Relaxed structures: Pm-3m Ni3Si(100) on Pnma Ca2Sn(100)

4 cells of Ni3Si(100) on 1 of Ca2Sn(100), with [011] along [010]; the film is strained by +3.1% and −2.5% in the plane and −0.3% along its normal. The learned potential PET-MAD placed the film on the substrate, for up to three pairs of terminations. DFT then relaxed up to 6 Å on each side of the interface, with the rest of the substrate held and the rest of the film rigid, and the same atoms of each slab alone.

The interface (24 Ca, 48 Ni, 16 Si and 12 Sn atoms), relaxed in r2SCAN+rVV10:
100
Lattice="5.0405 0 0 0 9.5314 0 0 0 50.4" pbc="T T F"
Ca 1.26 7.791 7.504
Ca 1.258 3.996 7.989
Sn 3.782 5.948 8.637
Sn 1.26 1.107 9.052
Ca 3.781 9.007 9.743
Ca 3.786 3.029 10.63
Ca 1.264 6.538 11.092
Ca 1.26 0.686 12.19
Sn 1.26 3.724 12.901
Sn 3.78 8.49 12.894
Ca 3.78 5.442 13.633
Ca 3.78 1.751 14.696
Ca 1.26 7.78 15.053
Ca 1.26 4.089 16.116
Sn 3.78 5.807 16.848
Sn 1.26 1.042 16.855
Ca 3.78 8.855 17.586
Ca 3.78 3.015 18.649
Ca 1.26 6.517 19.007
Ca 1.26 0.676 20.07
Sn 1.26 3.724 20.808
Sn 3.78 8.49 20.802
Ca 3.78 5.442 21.54
Ca 3.78 1.751 22.603
Ca 1.26 7.78 22.961
Ca 1.26 4.089 24.024
Sn 1.26 1.042 24.762
Sn 3.78 5.807 24.755
Ca 3.78 8.831 25.607
Ca 3.779 2.905 26.176
Ca 1.258 6.46 26.898
Ca 1.26 0.356 28.185
Sn 1.256 3.554 28.472
Ca 3.777 5.304 28.779
Sn 3.782 8.266 28.886
Ca 3.777 1.888 29.171
Ni 0.047 6.996 30.813
Ni 2.489 6.994 30.817
Ni 0.081 4.574 30.928
Ni 2.464 4.569 30.942
Ni 0.039 9.409 30.885
Ni 2.495 9.409 30.89
Ni 0.121 2.269 31.14
Ni 2.442 2.265 31.167
Si 3.791 5.825 32.46
Si 3.801 1.029 32.576
Ni 1.266 5.864 32.609
Si 1.269 8.162 32.578
Ni 3.792 8.176 32.579
Ni 1.266 0.912 32.685
Si 1.269 3.49 32.749
Ni 3.804 3.499 32.658
Ni 0.008 2.228 34.331
Ni 2.538 2.229 34.323
Ni 2.541 7.003 34.329
Ni 5.039 7.003 34.331
Ni 0.011 4.643 34.359
Ni 2.537 4.643 34.351
Ni 2.553 9.369 34.354
Ni 5.029 9.367 34.358
Ni 1.272 1.044 36.061
Si 3.792 1.044 36.061
Si 1.272 3.426 36.061
Ni 3.792 3.426 36.061
Ni 1.272 5.809 36.061
Si 3.792 5.809 36.061
Si 1.272 8.192 36.061
Ni 3.792 8.192 36.061
Ni 0.012 2.235 37.785
Ni 2.532 2.235 37.785
Ni 0.012 4.618 37.785
Ni 2.532 4.618 37.785
Ni 0.012 7.001 37.785
Ni 2.532 7.001 37.785
Ni 0.012 9.384 37.785
Ni 2.532 9.384 37.785
Ni 1.271 1.044 39.5
Si 3.796 1.044 39.485
Si 1.276 3.427 39.485
Ni 3.791 3.427 39.5
Ni 1.271 5.81 39.5
Si 3.796 5.809 39.485
Si 1.276 8.192 39.485
Ni 3.791 8.193 39.5
Ni 0.011 2.236 41.224
Ni 2.534 2.234 41.225
Ni 0.013 4.617 41.225
Ni 2.532 4.618 41.224
Ni 0.011 7.001 41.224
Ni 2.534 7 41.225
Ni 0.013 9.382 41.225
Ni 2.532 9.384 41.224
Si 3.795 1.043 42.834
Si 1.275 3.426 42.834
Si 3.795 5.809 42.834
Si 1.275 8.192 42.834
Ni 1.274 1.044 42.966
Ni 3.795 3.427 42.966
Ni 1.274 5.81 42.966
Ni 3.795 8.193 42.966

The slab of Pnma Ca2Sn(100) alone (24 Ca and 12 Sn atoms), relaxed in r2SCAN+rVV10:
36
Lattice="5.0405 0 0 0 9.5314 0 0 0 35.84" pbc="T T F"
Ca 1.26 7.791 6.596
Ca 1.258 3.996 7.08
Sn 3.782 5.948 7.729
Sn 1.26 1.107 8.144
Ca 3.781 9.007 8.835
Ca 3.786 3.029 9.722
Ca 1.264 6.538 10.184
Ca 1.26 0.686 11.282
Sn 1.26 3.724 11.993
Sn 3.78 8.49 11.986
Ca 3.78 5.442 12.725
Ca 3.78 1.751 13.788
Ca 1.26 7.78 14.145
Ca 1.26 4.089 15.208
Sn 1.26 1.042 15.947
Sn 3.78 5.807 15.94
Ca 3.78 8.855 16.678
Ca 3.78 3.015 17.741
Ca 1.26 6.517 18.099
Ca 1.26 0.676 19.162
Sn 1.26 3.724 19.9
Sn 3.78 8.49 19.893
Ca 3.78 5.442 20.632
Ca 3.78 1.751 21.695
Ca 1.26 7.78 22.052
Ca 1.26 4.089 23.116
Sn 3.78 5.807 23.847
Sn 1.26 1.042 23.854
Ca 3.781 8.843 24.561
Ca 3.783 2.992 25.646
Ca 1.262 6.495 26.126
Ca 1.257 0.52 27.006
Sn 3.778 8.412 27.697
Sn 1.257 3.577 28.119
Ca 3.775 5.532 28.769
Ca 3.78 1.742 29.244

The strained slab of Pm-3m Ni3Si(100) alone (48 Ni and 16 Si atoms), relaxed in r2SCAN+rVV10:
64
Lattice="5.0405 0 0 0 9.5314 0 0 0 25.6" pbc="T T F"
Ni 0.01 2.233 6.806
Ni 2.53 2.233 6.806
Ni 0.01 4.616 6.806
Ni 2.53 4.616 6.806
Ni 0.01 6.999 6.806
Ni 2.53 6.999 6.806
Ni 0.01 9.381 6.806
Ni 2.53 9.382 6.806
Si 3.791 1.042 8.404
Si 1.271 3.424 8.404
Si 3.791 5.807 8.404
Si 1.271 8.19 8.404
Ni 1.27 1.041 8.459
Ni 3.79 3.424 8.459
Ni 1.27 5.807 8.459
Ni 3.79 8.19 8.459
Ni 0.009 2.233 10.157
Ni 2.53 2.233 10.157
Ni 0.009 4.615 10.157
Ni 2.53 4.616 10.157
Ni 0.009 6.998 10.157
Ni 2.53 6.998 10.157
Ni 0.009 9.381 10.157
Ni 2.53 9.381 10.157
Ni 1.27 1.041 11.873
Si 3.79 1.041 11.873
Si 1.27 3.424 11.873
Ni 3.79 3.424 11.873
Ni 1.27 5.807 11.873
Si 3.79 5.807 11.873
Si 1.27 8.19 11.873
Ni 3.79 8.19 11.873
Ni 0.01 2.232 13.597
Ni 2.53 2.232 13.597
Ni 0.01 4.615 13.597
Ni 2.53 4.615 13.597
Ni 0.01 6.998 13.597
Ni 2.53 6.998 13.597
Ni 0.01 9.381 13.597
Ni 2.53 9.381 13.597
Ni 1.269 1.041 15.312
Si 3.794 1.041 15.297
Si 1.274 3.424 15.297
Ni 3.789 3.424 15.312
Ni 1.269 5.807 15.312
Si 3.794 5.807 15.297
Si 1.274 8.19 15.297
Ni 3.789 8.19 15.312
Ni 0.01 2.233 17.035
Ni 2.532 2.231 17.037
Ni 0.011 4.614 17.037
Ni 2.53 4.616 17.035
Ni 0.01 6.999 17.035
Ni 2.532 6.997 17.037
Ni 0.011 9.38 17.037
Ni 2.53 9.382 17.035
Si 3.793 1.04 18.645
Si 1.273 3.423 18.645
Si 3.793 5.806 18.645
Si 1.273 8.189 18.645
Ni 1.272 1.042 18.778
Ni 3.793 3.424 18.778
Ni 1.272 5.807 18.778
Ni 3.793 8.19 18.778

The interface (24 Ca, 48 Ni, 16 Si and 12 Sn atoms), relaxed in r2SCAN+rVV10:
100
Lattice="5.0405 0 0 0 9.5314 0 0 0 50.4" pbc="T T F"
Ca 1.26 7.791 7.307
Ca 1.258 3.996 7.792
Sn 3.782 5.948 8.44
Sn 1.26 1.107 8.855
Ca 3.781 9.007 9.546
Ca 3.786 3.029 10.433
Ca 1.264 6.538 10.896
Ca 1.26 0.686 11.993
Sn 1.26 3.724 12.704
Sn 3.78 8.49 12.698
Ca 3.78 5.442 13.436
Ca 3.78 1.751 14.499
Ca 1.26 7.78 14.857
Ca 1.26 4.089 15.92
Sn 1.26 1.042 16.658
Sn 3.78 5.807 16.651
Ca 3.78 8.855 17.39
Ca 3.78 3.015 18.453
Ca 1.26 6.517 18.81
Ca 1.26 0.676 19.873
Sn 1.26 3.724 20.612
Sn 3.78 8.49 20.605
Ca 3.78 5.442 21.343
Ca 3.78 1.751 22.406
Ca 1.26 7.78 22.764
Ca 1.26 4.089 23.827
Sn 1.26 1.042 24.565
Sn 3.78 5.807 24.558
Ca 3.803 8.847 25.469
Ca 3.772 2.89 26.032
Ca 1.262 6.472 26.615
Ca 1.368 0.39 28.048
Sn 1.249 3.598 28.141
Ca 3.791 5.342 28.736
Sn 3.947 8.319 28.757
Ca 3.872 2.007 29.195
Ni 0.377 4.324 30.954
Ni 2.747 6.856 31.008
Ni 0.238 9.273 31.009
Si 0.224 6.826 31.24
Si 2.683 9.234 31.244
Ni 2.541 2.054 31.298
Si 2.74 4.42 31.326
Si 0.281 2.035 31.524
Ni 1.49 5.643 32.842
Ni 4.026 5.639 32.806
Ni 1.456 8.017 32.841
Ni 3.979 8.017 32.842
Ni 3.944 0.842 32.89
Ni 3.985 3.264 32.882
Ni 1.432 0.824 33.034
Ni 1.458 3.286 33.044
Ni 2.758 2.054 34.642
Ni 0.161 4.491 34.623
Si 0.206 6.829 34.637
Ni 2.724 6.818 34.59
Ni 0.162 9.166 34.634
Si 0.179 2.055 34.689
Si 2.738 4.461 34.683
Si 2.728 9.181 34.685
Ni 1.452 0.866 36.359
Ni 3.973 0.866 36.359
Ni 1.452 3.249 36.359
Ni 3.973 3.249 36.359
Ni 1.452 5.632 36.359
Ni 3.973 5.632 36.359
Ni 1.452 8.015 36.359
Ni 3.973 8.015 36.359
Si 0.192 2.058 38.084
Ni 2.712 2.058 38.084
Ni 0.192 4.441 38.084
Si 2.712 4.441 38.084
Si 0.192 6.824 38.084
Ni 2.712 6.824 38.084
Ni 0.192 9.206 38.084
Si 2.712 9.206 38.084
Ni 1.452 0.868 39.793
Ni 3.972 0.868 39.793
Ni 1.452 3.251 39.793
Ni 3.972 3.25 39.793
Ni 1.452 5.633 39.793
Ni 3.972 5.634 39.793
Ni 1.452 8.016 39.793
Ni 3.972 8.016 39.793
Si 0.193 2.059 41.541
Ni 2.712 2.059 41.497
Ni 0.192 4.442 41.497
Si 2.713 4.442 41.541
Si 0.193 6.825 41.541
Ni 2.712 6.825 41.497
Ni 0.192 9.207 41.497
Si 2.713 9.208 41.541
Ni 1.454 0.867 43.134
Ni 3.972 0.868 43.135
Ni 1.452 3.251 43.135
Ni 3.974 3.25 43.134
Ni 1.454 5.633 43.134
Ni 3.972 5.634 43.135
Ni 1.452 8.017 43.135
Ni 3.974 8.016 43.134

The strained slab of Pm-3m Ni3Si(100) alone (48 Ni and 16 Si atoms), relaxed in r2SCAN+rVV10:
64
Lattice="5.0405 0 0 0 9.5314 0 0 0 25.6" pbc="T T F"
Ni 2.732 2.048 6.768
Ni 0.211 4.431 6.768
Ni 2.732 6.814 6.768
Ni 0.211 9.197 6.768
Si 0.212 2.048 6.966
Si 2.732 4.431 6.966
Si 0.212 6.814 6.966
Si 2.732 9.197 6.966
Ni 1.472 0.857 8.543
Ni 3.992 0.857 8.543
Ni 1.472 3.239 8.543
Ni 3.992 3.239 8.543
Ni 1.472 5.622 8.543
Ni 3.992 5.622 8.543
Ni 1.472 8.005 8.543
Ni 3.992 8.005 8.543
Si 0.212 2.048 10.323
Ni 2.732 2.048 10.262
Ni 0.211 4.431 10.262
Si 2.732 4.431 10.323
Si 0.212 6.814 10.323
Ni 2.732 6.814 10.262
Ni 0.211 9.196 10.262
Si 2.732 9.196 10.323
Ni 1.472 0.856 12.003
Ni 3.992 0.856 12.003
Ni 1.472 3.239 12.003
Ni 3.992 3.239 12.003
Ni 1.472 5.622 12.003
Ni 3.992 5.622 12.003
Ni 1.472 8.005 12.003
Ni 3.992 8.005 12.003
Si 0.211 2.048 13.727
Ni 2.732 2.048 13.727
Ni 0.211 4.431 13.727
Si 2.732 4.431 13.727
Si 0.211 6.814 13.727
Ni 2.732 6.814 13.727
Ni 0.211 9.196 13.727
Si 2.732 9.196 13.727
Ni 1.471 0.858 15.437
Ni 3.991 0.858 15.437
Ni 1.471 3.241 15.437
Ni 3.991 3.24 15.437
Ni 1.471 5.623 15.437
Ni 3.991 5.623 15.437
Ni 1.471 8.006 15.437
Ni 3.991 8.006 15.437
Ni 2.731 2.049 17.141
Ni 0.211 4.432 17.141
Ni 2.731 6.814 17.141
Ni 0.211 9.197 17.141
Si 0.212 2.049 17.185
Si 2.732 4.432 17.185
Si 0.212 6.815 17.185
Si 2.732 9.198 17.185
Ni 1.473 0.857 18.777
Ni 3.991 0.858 18.778
Ni 1.471 3.241 18.778
Ni 3.993 3.24 18.777
Ni 1.473 5.623 18.777
Ni 3.991 5.624 18.778
Ni 1.471 8.006 18.778
Ni 3.993 8.006 18.777
